Relaxed structures: Ima2 Ba2In2O5(100) on P4/nmm CaHCl(001)

2 cells of Ba2In2O5(100) on 5 of CaHCl(001), with [011] along [120]; the film is strained by +1.0% and −1.5% in the plane and +0.5% along its normal. The learned potential PET-MAD placed the film on the substrate, for up to three pairs of terminations. DFT then relaxed up to 6 Å on each side of the interface, with the rest of the substrate held and the rest of the film rigid, and the same atoms of each slab alone.

The interface (24 Ba, 30 Ca, 30 Cl, 30 H, 24 In and 60 O atoms), relaxed in r2SCAN+rVV10:
198
Lattice="3.8077 7.6155 0 -7.6155 3.8077 0 0 0 60.48" pbc="T T F"
Cl -5.71 3.813 7.403
Cl -1.902 3.813 7.403
Cl 1.905 3.813 7.403
Cl -1.902 7.621 7.403
Cl 1.905 7.621 7.403
Ca -3.806 1.907 8.551
Ca 0.002 1.907 8.551
Ca -3.806 5.715 8.551
Ca 0.002 5.715 8.551
Ca -3.806 9.522 8.551
H -0.001 0.002 9.86
H -1.905 1.907 9.86
H -3.809 3.809 9.86
H -0.001 3.809 9.86
H -5.713 5.715 9.86
H -1.905 5.715 9.86
H 1.902 5.715 9.86
H -3.809 7.617 9.86
H -0.001 7.617 9.86
H -1.905 9.523 9.86
Ca -5.714 3.81 11.172
Ca -1.906 3.811 11.172
Ca 1.901 3.81 11.172
Ca -1.906 7.618 11.172
Ca 1.901 7.618 11.172
Cl -3.808 1.904 12.231
Cl 0 1.904 12.231
Cl -3.808 5.712 12.231
Cl 0 5.712 12.231
Cl -3.808 9.519 12.231
Cl -5.712 3.808 14.275
Cl -1.904 3.808 14.275
Cl 1.904 3.808 14.275
Cl -1.904 7.615 14.275
Cl 1.904 7.615 14.275
Ca -3.808 1.904 15.334
Ca 0 1.904 15.334
Ca -3.808 5.712 15.334
Ca 0 5.712 15.334
Ca -3.808 9.519 15.334
H 0 0 16.657
H -1.904 1.904 16.657
H -3.808 3.808 16.657
H 0 3.808 16.657
H -5.712 5.712 16.657
H -1.904 5.712 16.657
H 1.904 5.712 16.657
H -3.808 7.615 16.657
H 0 7.615 16.657
H -1.904 9.519 16.657
Ca -5.712 3.808 17.979
Ca -1.904 3.808 17.979
Ca 1.904 3.808 17.979
Ca -1.904 7.615 17.979
Ca 1.904 7.615 17.979
Cl -3.808 1.904 19.039
Cl 0 1.904 19.039
Cl -3.808 5.712 19.039
Cl 0 5.712 19.039
Cl -3.808 9.519 19.039
Cl -5.712 3.808 21.082
Cl -1.904 3.808 21.082
Cl 1.904 3.808 21.082
Cl -1.904 7.615 21.082
Cl 1.904 7.615 21.082
Ca -0.024 1.901 22.102
Ca -3.764 5.712 22.096
Ca -3.829 9.524 22.12
Ca 0.019 5.738 22.215
Ca 0.018 9.491 22.199
H 0.029 3.788 23.439
H -3.78 3.865 23.406
H -5.681 5.731 23.353
H 3.751 7.628 23.421
H -1.954 9.527 23.392
H -1.866 1.872 23.515
H 1.935 5.707 23.489
H -3.774 7.588 23.455
H -1.879 5.705 23.612
H 0.017 7.585 23.577
Ca -5.793 3.868 24.545
Ca -5.641 7.565 24.652
Ca -1.816 3.725 24.791
Ca -1.962 7.696 24.89
Ca 1.998 7.591 25.094
Cl -4.009 2.093 25.519
Cl 0.24 1.893 25.89
Cl 0.34 5.436 25.985
Cl -4.053 5.663 26.036
Cl -3.746 9.575 25.96
O -1.942 3.653 27.198
O -1.698 7.595 27.151
O 1.85 7.862 27.399
In -1.733 5.651 27.497
In -2.971 1.903 27.742
O -4.034 2.333 29.365
O -5.456 7.75 29.447
O -1.437 5.602 29.501
Ba 1.317 6.508 29.545
Ba -2.525 8.467 29.52
Ba -0.337 3.088 29.597
Ba -4.368 4.933 29.756
O -1.528 1.028 31.175
O -6.331 5.719 31.403
In -3.488 1.981 31.481
O -3.45 6.702 31.518
O -0.605 7.7 31.461
In -1.532 5.767 31.648
In -5.347 7.7 31.558
O -4.431 9.652 31.599
O -5.423 2.957 31.665
In -7.304 3.886 31.727
O -2.556 3.872 31.684
O 0.335 4.767 31.789
Ba -0.622 2.861 33.382
Ba -4.471 4.901 33.382
Ba 1.24 6.805 33.382
Ba -2.526 8.572 33.382
O -3.269 1.73 33.845
O -7.249 4.207 33.845
O -1.537 6.111 33.845
O -5.172 7.441 33.845
In -3.764 2.265 35.752
O -0.136 3.916 35.751
In 1.947 4.169 35.752
O -3.456 4.341 35.75
In -1.635 5.382 35.751
O 2.256 6.244 35.75
O -2.04 9.628 35.751
In -3.539 11.093 35.751
O -3.266 1.727 37.656
O -7.251 4.209 37.655
O -1.54 6.113 37.655
O -5.17 7.439 37.656
Ba -0.62 2.859 38.12
Ba -4.476 4.901 38.118
Ba 1.235 6.804 38.118
Ba -2.524 8.571 38.12
O -5.388 2.91 39.824
O -2.548 3.908 39.819
O 0.323 4.814 39.824
O -4.452 9.62 39.819
In -3.471 1.987 39.946
In -7.28 3.89 39.945
In -1.568 5.794 39.945
In -5.375 7.699 39.946
O -1.581 1.006 40.068
O -6.356 5.811 40.073
O -3.485 6.718 40.068
O -0.644 7.715 40.073
Ba -0.664 2.997 41.772
Ba -4.43 4.765 41.772
Ba 1.281 6.668 41.772
Ba -2.568 8.709 41.772
O -3.441 2.303 42.235
O -7.076 3.634 42.235
O -1.365 5.538 42.235
O -5.345 8.014 42.235
In 0.043 0.361 44.142
O 0.352 2.437 44.141
O -3.943 5.82 44.141
In -1.86 6.073 44.142
In -5.443 7.285 44.141
O 1.768 7.724 44.141
O -1.552 8.148 44.141
In 0.269 9.189 44.141
O -3.444 2.305 46.045
O -7.074 3.631 46.046
O -1.362 5.535 46.046
O -5.347 8.017 46.045
Ba -0.669 2.997 46.508
Ba -4.428 4.763 46.51
Ba 1.284 6.667 46.51
Ba -2.572 8.708 46.508
O -1.558 1.012 48.153
In -7.286 3.896 48.245
O -6.345 5.783 48.216
In -1.574 5.8 48.245
O -3.462 6.723 48.153
O -0.633 7.687 48.216
In -3.485 2.008 48.419
O -2.558 3.954 48.443
In -5.389 7.719 48.419
O -4.462 9.666 48.443
O -5.42 2.948 48.487
O 0.292 4.852 48.487
Ba -4.473 4.998 50.15
Ba 1.239 6.902 50.15
Ba -0.676 2.854 50.305
Ba -2.58 8.566 50.305
O -3.239 1.752 50.474
O -5.142 7.463 50.474
O 0.171 0.35 50.745
O -1.733 6.062 50.745
In -1.405 5.345 52.562
In -3.308 11.056 52.562
O -0.693 3.626 52.969
O -2.597 9.338 52.969

The strained slab of Ima2 Ba2In2O5(100) alone (24 Ba, 24 In and 60 O atoms), relaxed in r2SCAN+rVV10:
108
Lattice="3.8077 7.6155 0 -7.6155 3.8077 0 0 0 40.32" pbc="T T F"
O -2.273 3.909 7.326
In -1.368 5.706 7.443
O -0.492 7.524 7.395
In -2.936 1.751 7.674
O -1.233 0.889 8.218
O -3.977 2.29 9.33
O -5.376 7.798 9.418
O -1.522 5.734 9.48
Ba -0.412 2.968 9.648
Ba -4.206 4.894 9.697
Ba 1.406 6.603 9.656
Ba -2.402 8.472 9.692
O -1.503 1.002 11.42
O -6.274 5.707 11.401
In -3.428 1.982 11.53
In -5.305 7.683 11.525
O -0.559 7.702 11.502
O -3.395 6.699 11.569
O -4.328 9.634 11.601
O -5.355 2.919 11.69
O -2.48 3.868 11.664
In -1.472 5.762 11.67
In -7.226 3.883 11.771
O 0.402 4.796 11.813
Ba -0.563 2.862 13.423
Ba -4.412 4.902 13.423
Ba 1.299 6.806 13.423
Ba -2.467 8.573 13.423
O -3.21 1.731 13.886
O -7.19 4.208 13.886
O -1.478 6.112 13.886
O -5.114 7.442 13.886
In -3.705 2.266 15.793
O -0.077 3.917 15.792
In 2.006 4.17 15.793
O -3.397 4.342 15.792
In -1.576 5.383 15.792
O 2.315 6.245 15.792
O -1.981 9.629 15.792
In -3.48 11.094 15.792
O -3.207 1.728 17.697
O -7.192 4.21 17.696
O -1.481 6.114 17.696
O -5.111 7.439 17.697
Ba -0.561 2.86 18.161
Ba -4.417 4.902 18.159
Ba 1.294 6.805 18.159
Ba -2.465 8.572 18.161
O -5.329 2.911 19.865
O -2.489 3.909 19.86
O 0.382 4.815 19.865
O -4.393 9.62 19.86
In -3.412 1.988 19.987
In -7.221 3.891 19.986
In -1.509 5.795 19.986
In -5.316 7.7 19.987
O -1.522 1.007 20.109
O -6.297 5.812 20.114
O -3.425 6.719 20.109
O -0.585 7.716 20.114
Ba -0.605 2.998 21.813
Ba -4.371 4.766 21.813
Ba 1.34 6.669 21.813
Ba -2.509 8.71 21.813
O -3.382 2.304 22.276
O -7.017 3.635 22.277
O -1.306 5.539 22.277
O -5.286 8.015 22.276
In 0.103 0.362 24.183
O 0.411 2.438 24.182
O -3.885 5.821 24.182
In -1.801 6.074 24.183
In -5.384 7.286 24.182
O 1.827 7.725 24.182
O -1.493 8.149 24.182
In 0.328 9.19 24.182
O -3.385 2.306 26.086
O -7.015 3.632 26.087
O -1.303 5.536 26.087
O -5.288 8.018 26.086
Ba -0.61 2.998 26.549
Ba -2.514 8.709 26.549
Ba -4.369 4.764 26.551
Ba 1.343 6.668 26.551
O -1.499 1.013 28.194
O -3.403 6.724 28.194
In -7.227 3.897 28.286
O -6.286 5.784 28.257
In -1.515 5.801 28.286
O -0.574 7.688 28.257
In -3.426 2.009 28.46
O -5.361 2.949 28.528
O -2.499 3.955 28.484
O 0.351 4.853 28.528
In -5.33 7.72 28.46
O -4.403 9.667 28.484
Ba -4.414 4.999 30.191
Ba 1.298 6.903 30.191
Ba -0.617 2.855 30.346
Ba -2.521 8.567 30.346
O -3.179 1.753 30.516
O -5.083 7.464 30.516
O -7.386 4.159 30.786
O -1.674 6.063 30.786
In -1.346 5.346 32.603
In -3.249 11.057 32.603
O -0.634 3.627 33.01
O -2.538 9.339 33.01
